CsK5Sb2 (P3m1)

CsK5Sb2 was derived from RbK5P2 (P3m1; itself a constructed crystal) by replacing Rb by Cs, then replacing P by Sb.

We optimised the atoms and lattice with plane-wave r2SCAN in VASP, keeping the symmetry. We then ran the hybrid HSE06 (VASP) on the result. For comparison we relaxed it with PBEsol (VASP).

Computing times, on virtual CPUs of a shared Intel Xeon server
Method | k-points | One run
r2SCAN (VASP) | 5×5×2 | not given
r2SCAN (GPAW) | 5×5×2 | 13 min on 8 CPUs
PBEsol (VASP) | 5×5×2 | not given
rSCAN (GPAW) | 5×5×2 | 13 min on 4 CPUs
SCAN+rVV10 (VASP) | 5×5×2 | not given
revPBE0 (VASP) | 3×3×1 | not given
HSE06 (VASP) | 4×4×2 | not given
One run is the wall time to compute the 8-atom cell from scratch, at fixed geometry with those k-points, plus any analysis of its bands, orbitals and charges, which differs between methods. Semilocal runs correct the energies, forces and stresses of HSE06 (VASP) for a coarse k-mesh, and a single run's time leaves them out.

Spin-orbit coupling is left out of the properties listed below, though the crystal holds Sb. The HSE06 k-mesh is coarse, which can put its gap about 0.05 eV off.

The crystal is trigonal, P3m1 (No. 156), with a = 6.130 Å, c = 11.129 Å. Its sites are Sb 1a (0, 0, 0.6572), 1b (1/3, 2/3, 0.1746); K 1a (0, 0, 0.3358), 1b (1/3, 2/3, 0.4966), 1b (1/3, 2/3, 0.8293), 1c (2/3, 1/3, 0.1818), 1c (2/3, 1/3, 0.6514); Cs 1a (0, 0, 0.0031).

Property | r2SCAN | HSE06 | PBEsol
Band gap (eV) | 0.65 | 0.80 | 0.30
Formation energy (eV/atom) | −0.543 | n/a | −0.402
Volume per atom (Å³) | 45.27 | n/a | 43.80
Bulk modulus (GPa) | 12 | n/a | 12
Harmonic-mean electron mass (m_e) | 0.175 | 0.164 | 0.124
Harmonic-mean hole mass (m_e) | n/a | 1.56 | n/a

In r2SCAN the gap is indirect; the valence edge is mainly Sb p; the conduction edge is mainly Sb s and K s. revPBE0 typically makes a semiconductor's gap 0.6 eV too wide. The hybrid revPBE0 in the program VASP disagrees on the band gap, giving 1.50 eV. Local-orbital LDA in the program SIESTA disagrees on the volume per atom, giving 40.15 Å³.

At 0 K, PBEsol finds no imaginary vibration at the zone centre.